Relaxed structures: amorphous Co82Zr13B5

A learned potential made each cell by melting and quenching, and DFT then relaxed it at 0 K.

A cell of the glass, with its volume free (B5Co81Zr13), relaxed in r2SCAN:
99
Lattice="10.6253 0 0 0 10.6253 0 0 0 10.6253" pbc="T T T"
Co 5.601 7.228 0.029
Co 10.059 4.81 0.229
Co 7.938 8.047 0.31
Co 0.572 0.246 0.432
Zr 7.723 0.059 0.666
Co 3.416 5.817 0.717
Co 5.726 4.813 0.768
Co 3.589 8.133 0.853
Co 2.385 1.965 0.987
Co 1.58 4.212 1.036
Co 3.092 10.484 0.954
Co 1.112 6.71 1.213
Co 10.065 8.857 1.346
Co 9.292 6.579 1.531
Co 5.971 8.924 1.539
Co 6.578 2.677 1.56
Co 8.063 4.587 1.634
Zr 9.798 2.316 1.652
Co 4.026 3.492 1.665
Co 5.266 0.673 1.791
Co 6.987 6.587 2.035
Co 1.664 9.097 2.012
Co 4.799 6.712 2.501
B 7.48 1.342 2.738
Co 10.423 4.696 2.688
Co 8.126 8.503 2.745
Co 1.12 0.711 2.81
Co 4.174 9.318 2.943
Co 9.118 0.076 3.013
Co 1.743 2.95 3.007
Co 2.353 5.216 2.962
Co 5.919 4.53 3.074
Co 2.717 7.403 3.051
Co 3.518 0.986 3.278
B 0.142 9.694 3.264
Co 8.092 3.297 3.49
B 6.088 8.259 3.46
Zr 0.045 7.316 3.574
Co 6.466 10.267 3.742
Co 5.766 2.004 3.762
Co 8.453 5.696 3.945
Co 3.848 3.319 3.95
Co 10.425 2.398 4.239
Co 2.061 9.515 4.398
Co 4.093 5.517 4.551
Co 6.37 6.634 4.552
Co 4.315 7.85 4.858
Co 0.059 0.026 5.046
Zr 8.245 1.382 5.119
Co 2.117 1.577 5.055
Zr 0.978 4.64 5.215
Co 4.166 10.166 5.229
Co 1.97 7.161 5.291
Zr 8.373 8.809 5.344
Zr 6.248 3.989 5.565
Co 8.98 4.09 5.684
Co 4.479 1.689 5.777
Co 10.077 6.569 5.897
Co 3.11 3.61 6.035
Co 6.335 0.247 6.25
Co 7.829 6.35 6.359
Co 5.888 8.604 6.383
Co 0.638 8.831 6.382
Co 3.216 5.885 6.649
Zr 0.202 2.007 6.842
Co 5.419 6.33 6.913
Co 3.232 8.422 6.943
Co 2.218 10.601 6.903
Co 9.021 10.614 7.118
Co 8.126 2.308 7.506
Co 1.244 6.768 7.631
Co 5.809 2.277 7.669
Co 9.643 7.91 7.716
Co 3.141 2.106 7.792
Co 4.495 4.121 7.832
Co 4.505 10.527 7.783
Co 1.958 4.326 7.93
Co 7.16 4.574 7.865
Zr 9.747 5.052 8.115
Co 0.402 10.346 8.396
Co 7.285 7.281 8.463
Co 4.982 8.182 8.53
Co 6.839 0.301 8.585
Co 3.461 6.432 8.919
Co 8.485 9.318 8.968
Co 2.567 0.446 9.313
Co 5.624 5.467 9.251
Co 9.277 1.005 9.357
Zr 0.85 2.583 9.643
Co 1.37 5.631 9.744
Zr 1.738 8.541 9.711
B 6.599 8.975 9.7
Zr 7.798 3.13 9.914
Co 3.296 3.995 9.917
Co 10.002 7.245 9.943
Zr 4.851 1.871 10.069
B 9.978 9.628 10.121
Co 7.838 5.806 10.216
Co 4.842 9.863 10.174

A cell of the glass, with its volume free (B5Co83Zr13), relaxed in r2SCAN:
101
Lattice="10.6746 0 0 0 10.6746 0 0 0 10.6746" pbc="T T T"
Zr 10.025 0.329 0.026
Co 1.046 8.653 0.018
Co 6.513 10.221 0.026
Co 7.663 1.519 0.133
Co 9.707 2.902 0.113
Co 4.793 4.241 0.055
Co 0.059 4.944 0.089
Co 9.025 6.496 0.088
Co 5.191 8.101 0.221
Zr 5.073 1.808 0.54
Zr 7.416 4.239 0.986
Co 3.033 7.998 1.055
Co 9.784 8.642 1.262
Zr 2.361 0.01 1.528
Zr 2.418 4.898 1.457
Co 4.858 9.933 1.607
Co 4.927 6.108 1.739
Co 0.529 6.756 1.669
Co 0.784 2.385 1.819
Co 8.019 9.927 1.923
Co 6.7 7.74 1.973
Co 8.983 1.858 2.217
Co 3.171 2.571 2.299
Co 6.759 1.157 2.446
Co 8.872 6.756 2.387
B 4.697 8.076 2.42
Co 5.117 3.841 2.527
Co 1.178 8.743 2.67
Co 10.491 0.14 2.804
Zr 9.897 4.339 2.867
Co 2.876 7.138 3.098
Co 4.561 1.013 3.251
Co 6.99 5.696 3.281
Co 7.075 3.229 3.464
Co 5.981 9.664 3.517
Co 9.816 8.757 3.708
Co 1.821 3.671 3.923
Co 3.746 5.118 3.895
Co 1.059 5.943 3.981
Co 7.686 8.121 4.046
Co 2.234 1.15 4.053
Co 0.156 2.023 4.205
Co 5.262 7.172 4.159
Co 8.124 10.595 4.176
Zr 3.448 9.317 4.341
Co 4.144 2.921 4.659
Co 9.553 6.526 4.689
Co 6.241 1.291 4.917
Co 8.698 2.178 4.874
Co 8.139 4.668 5.056
Co 1.037 8.392 5.146
Co 10.145 0.009 5.24
Co 5.719 4.692 5.164
Co 2.855 6.616 5.422
B 7.006 3.077 5.49
Co 10.484 4.167 5.472
Co 3.974 0.972 5.751
B 1.722 4.83 5.763
Co 7.177 6.714 5.777
Zr 6.237 9.36 5.998
Co 1.861 2.669 6.081
Co 3.56 4.395 6.48
Co 0.671 6.476 6.487
Co 4.876 6.493 6.473
Zr 9.301 8.51 6.567
Zr 1.651 0.019 6.674
Co 7.949 0.759 6.743
Co 10.265 1.946 6.681
B 5.626 0.915 6.875
Co 5.725 2.933 6.919
Co 9.117 5.669 6.93
Co 3.165 8.346 6.875
Co 8.376 3.397 7.056
Co 6.796 5.203 7.535
Co 4.178 10.229 7.615
Co 2.715 6.239 7.903
Zr 0.487 4.165 8.048
Co 1.044 8.401 8.029
Co 10.06 10.63 7.953
Zr 3.668 2.144 8.268
Co 4.736 4.886 8.41
Co 8.036 7.112 8.468
Zr 5.604 7.992 8.494
Co 6.322 0.973 8.713
Co 10.345 6.547 8.718
Co 7.893 9.88 8.673
Co 0.884 1.801 8.808
Co 8.808 1.961 8.778
Co 6.607 3.312 9.172
Co 8.595 4.716 9.182
Co 3.087 8.361 9.322
Co 1.924 10.462 9.348
Co 9.757 8.652 9.42
Co 2.562 4.23 9.606
Co 4.233 10.321 9.924
Co 6.461 6.014 10.032
Co 1.587 6.548 9.99
Co 3.944 6.297 10.099
B 1.017 3.17 10.502
Co 2.475 1.895 10.609
Co 7.687 8.313 10.559

A cell of the glass, with its volume free (B5Co81Zr13), relaxed in r2SCAN:
99
Lattice="10.6227 0 0 0 10.6227 0 0 0 10.6227" pbc="T T T"
Co 4.303 1.097 0.003
Co 10.224 7.96 0.12
Co 8.581 4.2 0.244
Co 0.056 5.508 0.476
Co 2.036 7.195 0.512
Co 3.058 9.608 0.526
Zr 0.214 2.643 0.632
B 6.019 8.494 0.639
Co 3.876 5.137 0.861
Co 4.385 7.537 1.017
Zr 8.569 0.512 1.1
Co 6.146 4.077 1.394
Co 8.71 6.288 1.411
Co 4.174 2.882 1.636
Co 6.087 1.354 1.716
Zr 0.695 9.949 1.669
Co 1.809 4.56 1.813
Co 2.368 1.413 1.878
Co 6.941 9.594 2.018
Co 4.634 10.015 2.007
Co 8.138 2.889 2.094
B 5.193 5.918 2.145
Co 6.72 7.251 2.112
Co 0.471 7.119 2.199
Co 9.025 8.485 2.165
Co 9.921 4.461 2.645
Co 3.006 6.364 2.703
Co 2.683 8.604 2.748
Co 10.163 1.591 2.944
B 6.106 2.871 3.029
Co 4.51 4.334 3.447
Zr 7.227 5.055 3.574
B 6.125 10.303 3.602
Co 7.391 1.305 3.793
Co 8.798 10.098 3.759
Co 2.091 0.052 3.852
Zr 4.307 1.402 3.901
Zr 1.487 3.127 3.936
Co 0.894 5.774 3.866
Co 9.179 6.955 3.893
Co 4.951 6.942 3.953
Co 6.948 8.385 4.156
Co 0.429 8.585 4.163
Co 4.441 9.274 4.211
Co 8.897 2.916 4.513
Co 2.902 5.566 4.855
Co 6.038 2.993 5.108
Co 9.657 4.979 5.091
Co 2.614 8.004 5.136
Zr 0.034 0.654 5.304
Co 5.283 5.285 5.61
Co 6.282 10.405 5.575
Co 7.261 6.582 5.746
Co 3.69 3.578 5.83
Co 0.613 6.835 5.881
Zr 8.805 8.753 6.018
Co 3.024 10.277 6.006
Co 2.154 1.979 6.333
Co 7.595 4.333 6.275
Co 4.637 1.304 6.431
Co 1.163 4.528 6.393
Zr 5.233 8.179 6.529
Zr 7.689 1.593 6.775
Co 9.908 3.149 6.79
Co 0.754 8.964 6.795
Co 3.402 6.074 6.951
Co 9.394 5.914 7.177
Co 5.513 3.32 7.462
Co 9.884 0.437 7.623
Co 2.9 8.279 7.661
Co 1.606 0.193 7.825
Co 5.732 5.633 7.84
Co 7.155 9.363 7.94
Co 2.789 4.108 8.037
Co 7.484 7.132 8.056
Co 5.667 0.469 8.27
Co 3.609 1.928 8.432
Co 1.019 2.406 8.448
Co 7.987 4.315 8.489
Zr 0.985 6.726 8.516
Co 9.551 8.809 8.625
Co 3.641 10.15 8.814
Co 10.374 4.376 8.908
Co 9.212 2.301 9.1
Co 8.108 0.234 9.217
Co 3.758 6.314 9.294
Co 5.267 8.349 9.308
Co 9.041 6.361 9.533
Co 1.346 9.083 9.523
Co 4.655 4.028 9.553
B 3.233 8.188 9.728
Co 10.425 0.205 9.798
Zr 6.649 2.426 9.946
Co 1.964 4.872 10.021
Co 1.999 0.774 10.102
Zr 6.403 6.074 10.386
Co 7.86 8.505 10.4
Co 2.751 2.897 10.507
Co 6.153 10.341 10.472

A cell of the glass, with its volume free (B5Co83Zr13), relaxed in r2SCAN:
101
Lattice="10.6942 0 0 0 10.6942 0 0 0 10.6942" pbc="T T T"
Zr 9.579 10.027 0.125
Co 7.234 0.292 0.355
Co 1.811 3.547 0.546
Co 5.717 9.319 0.545
Co 4.727 0.884 0.563
Co 4.121 7.52 0.717
Co 4.492 3.327 0.785
Co 10.179 3.926 0.847
Co 3.011 5.53 0.759
Co 0.131 1.646 0.94
Zr 7.405 4.195 0.921
Co 6.609 7.187 0.983
Zr 9.396 6.7 1.311
Co 1.295 10 1.393
Co 2.515 1.399 1.472
Co 3.486 9.622 1.515
Co 1.775 7.58 1.646
Co 6.447 1.902 1.879
Co 5.224 5.525 1.934
Co 8.86 1.941 2.215
Co 1.054 5.346 2.358
Co 0.797 2.947 2.721
Co 3.077 3.946 2.688
Co 5.173 8.094 2.74
Zr 7.708 9.966 2.696
Co 10.483 8.541 2.768
Co 5.172 10.429 2.779
Co 3.36 6.459 2.924
Co 4.232 1.843 3.002
Co 9.5 4.3 2.974
Co 7.518 7.511 3.206
Co 5.598 3.71 3.333
Zr 0.062 0.289 3.412
Co 7.507 5.24 3.51
Zr 2.748 9.11 3.938
Co 9.581 6.619 3.97
Co 7.786 3.006 4.118
Co 6.346 1.259 4.151
B 2.336 5.329 4.217
Co 5.597 6.269 4.182
Co 1.257 6.998 4.241
Co 0.457 4.625 4.565
Co 10.041 2.558 4.659
Zr 2.265 2.206 4.847
Co 5.976 8.818 4.809
Co 8.484 0.781 4.86
Co 3.973 4.48 4.936
Co 8.636 8.871 4.937
Co 4.379 0.2 5.011
Co 3.682 6.875 5.268
Co 0.196 8.959 5.34
Co 9.058 4.667 5.486
Co 4.931 2.392 5.634
Co 7.644 6.859 5.607
Co 0.015 0.804 6.132
Co 10.437 6.7 6.127
B 5.629 7.075 6.083
Co 2.151 10.487 6.099
Zr 6.397 4.512 6.16
Co 1.842 5.293 6.247
Co 6.492 0.281 6.294
Co 1.94 7.766 6.547
Co 0.579 3.162 6.698
Co 8.834 10.34 6.806
Co 3.209 3.355 7.012
Zr 4.272 9.012 6.967
Co 6.853 8.868 7.208
Zr 8.73 2.765 7.331
B 10.583 4.896 7.264
Co 9.019 8.056 7.321
Co 3.971 0.996 7.358
Co 8.696 5.702 7.603
Co 6.206 2.01 7.731
Zr 3.964 5.892 7.707
Co 1.688 1.396 7.772
Co 6.533 6.653 7.867
Zr 0.557 9.35 7.984
Co 0.729 6.528 8.294
Co 10.088 0.926 8.462
Co 7.868 0.399 8.718
Co 1.731 4.407 8.694
Co 4.689 3.435 8.769
Co 6.965 4.246 8.884
Co 5.708 10.414 8.991
B 4.664 1.4 9.245
Co 5.302 7.882 9.39
Co 0.296 2.771 9.467
Co 9.6 4.774 9.477
Co 2.713 7.215 9.495
Co 9.569 7.39 9.462
Co 7.54 8.738 9.568
Co 2.861 2.156 9.673
Zr 3.225 9.891 9.744
B 3.366 4.315 9.924
Co 7.577 6.295 9.856
Co 1.135 0.493 9.998
Co 6.396 2.21 10.032
Co 5.165 5.483 10.156
Co 8.799 2.176 10.342
Co 0.797 8.332 10.418
Co 0.821 5.848 10.604
